Relaxed crystal structures

IrTa2O7 (P4/mbm), relaxed in r2SCAN+rVV10:
{"group": "P4/mbm", "cell": {"a": 8.166, "c": 3.801}, "sites": [["Ir", "2a", 0, 0, 0], ["Ta", "4g", 0.2495, 0.7495, 0], ["O", "2b", 0, 0, 0.5], ["O", "4h", 0.2651, 0.7651, 0.5], ["O", "8i", 0.0072, 0.7496, 0]]}

IrTa2O7 (C2/c), relaxed in r2SCAN+rVV10:
{"group": "C2/c", "cell": {"a": 17.49, "b": 4.78, "c": 5.464, "beta": 91.17}, "sites": [["Ir", "4c", 0.25, 0.25, 0], ["Ta", "8f", 0.4013, 0.2457, 0.6753], ["O", "8f", 0.2902, 0.5726, 0.1941], ["O", "8f", 0.3536, 0.065, 0.9915], ["O", "8f", 0.4235, 0.5603, 0.8947], ["O", "4e", 0.5, 0.0921, 0.75]]}

IrTa2O7 (Pnna), relaxed in r2SCAN+rVV10:
{"group": "Pnna", "cell": {"a": 5.589, "b": 17.603, "c": 4.675}, "sites": [["Ir", "4d", 0.002, 0.25, 0.25], ["Ta", "8e", 0.7076, 0.4015, 0.2471], ["O", "8e", 0.2396, 0.2959, 0.5182], ["O", "8e", -0.0021, 0.3502, 0.035], ["O", "8e", 0.9474, 0.427, 0.531], ["O", "4c", 0.75, 0.5, 0.0794]]}

IrTa2O7 (P21/c), relaxed in r2SCAN+rVV10:
{"group": "P2_1/c", "cell": {"a": 34.968, "b": 4.755, "c": 5.468, "beta": 91.79}, "sites": [["Ir", "4e", 0.0357, 0.0004, 0.8332], ["Ir", "4e", 0.1067, 0.0017, 0.4993], ["Ta", "4e", 0.1829, 0.9957, 0.1775], ["Ta", "4e", 0.2816, 0.9926, 0.3325], ["Ta", "4e", 0.3612, 0.0072, 0.01], ["Ta", "4e", 0.4602, 0.0072, 0.1613], ["O", "4e", 0.0151, 0.6839, 0.6324], ["O", "4e", 0.056, 0.316, 0.0325], ["O", "4e", 0.0865, 0.683, 0.2991], ["O", "4e", 0.1276, 0.3221, 0.6955], ["O", "4e", 0.1585, 0.8138, 0.4883], ["O", "4e", 0.1943, 0.3102, 0.3981], ["O", "4e", 0.2321, 0.8398, 0.2564], ["O", "4e", 0.2707, 0.312, 0.1129], ["O", "4e", 0.3057, 0.825, 0.0128], ["O", "4e", 0.3371, 0.175, 0.3297], ["O", "4e", 0.3721, 0.6878, 0.2296], ["O", "4e", 0.4107, 0.1591, 0.0857], ["O", "4e", 0.4493, 0.6878, 0.9418], ["O", "4e", 0.4843, 0.175, 0.8416]]}

IrTa2O7 (P1), relaxed in r2SCAN+rVV10:
{"group": "P1", "cell": {"a": 9.154, "b": 4.771, "c": 5.462, "alpha": 89.57, "beta": 91.65, "gamma": 74.99}, "sites": [["Ir", "1a", 0.5, 0, 0], ["Ir", "1a", 0.7872, 0.8547, 0.7001], ["Ta", "1a", 0.5005, 0.5119, 0.4993], ["Ta", "1a", 0.8089, 0.3315, 0.1917], ["Ta", "1a", 0.1938, 0.158, 0.3006], ["Ta", "1a", 0.1862, 0.6475, 0.8036], ["O", "1a", 0.5737, 0.2881, 0.2038], ["O", "1a", 0.5808, 0.126, 0.7011], ["O", "1a", 0.4266, 0.7103, 0.8005], ["O", "1a", 0.4179, 0.8708, 0.306], ["O", "1a", 0.7041, 0.7125, 0.9963], ["O", "1a", 0.7033, 0.5764, 0.4965], ["O", "1a", 0.2917, 0.2919, -0.0031], ["O", "1a", 0.2976, 0.4232, 0.4962], ["O", "1a", 0.8472, 0.1283, 0.9054], ["O", "1a", 0.8471, 0.0128, 0.4055], ["O", "1a", 0.1538, 0.8662, 0.0914], ["O", "1a", 0.1596, 0.9871, 0.592], ["O", "1a", -0.0021, 0.6012, 0.7399], ["O", "1a", 0.001, 0.4152, 0.2421]]}

IrTa2O7 (Pnma), relaxed in r2SCAN+rVV10:
{"group": "Pnma", "cell": {"a": 5.469, "b": 17.621, "c": 4.782}, "sites": [["Ir", "4a", 0, 0, 0], ["Ta", "8d", 0.6717, 0.1501, 0.9958], ["O", "8d", 0.1913, 0.0395, 0.3226], ["O", "8d", 0.9877, 0.1031, 0.8148], ["O", "8d", 0.8884, 0.1712, 0.3086], ["O", "4c", 0.717, 0.25, 0.8477]]}

TiTa2O7 (C2/c), relaxed in r2SCAN+rVV10:
{"group": "C2/c", "cell": {"a": 17.213, "b": 4.793, "c": 5.485, "beta": 89.9}, "sites": [["Ti", "4c", 0.25, 0.25, 0], ["Ta", "8f", 0.3999, 0.2497, 0.6795], ["O", "8f", 0.2894, 0.5729, 0.2041], ["O", "8f", 0.3517, 0.0705, 1.0038], ["O", "8f", 0.4241, 0.5632, 0.8971], ["O", "4e", 0.5, 0.0946, 0.75]]}

TiTa2O7 (P21/c), relaxed in r2SCAN+rVV10:
{"group": "P2_1/c", "cell": {"a": 34.625, "b": 4.778, "c": 5.486, "beta": 90.17}, "sites": [["Ti", "4e", 0.0352, -0.0115, 0.8439], ["Ti", "4e", 0.1045, 0.0061, 0.5377], ["Ta", "4e", 0.1805, 0.9958, 0.2379], ["Ta", "4e", 0.2802, 0.9935, 0.3751], ["Ta", "4e", 0.3601, 0.0063, 0.0357], ["Ta", "4e", 0.4601, 0.0062, 0.1698], ["O", "4e", 0.0146, 0.6866, 0.6421], ["O", "4e", 0.0555, 0.3163, 0.0619], ["O", "4e", 0.0848, 0.6856, 0.3483], ["O", "4e", 0.1252, 0.3225, 0.7597], ["O", "4e", 0.1558, 0.8188, 0.5596], ["O", "4e", 0.1921, 0.3101, 0.4582], ["O", "4e", 0.2302, 0.8416, 0.3084], ["O", "4e", 0.2692, 0.3103, 0.1553], ["O", "4e", 0.3043, 0.824, 0.0506], ["O", "4e", 0.336, 0.1759, 0.3604], ["O", "4e", 0.3712, 0.6895, 0.2554], ["O", "4e", 0.4101, 0.1574, 0.1027], ["O", "4e", 0.449, 0.6895, 0.9501], ["O", "4e", 0.4841, 0.176, 0.8451]]}
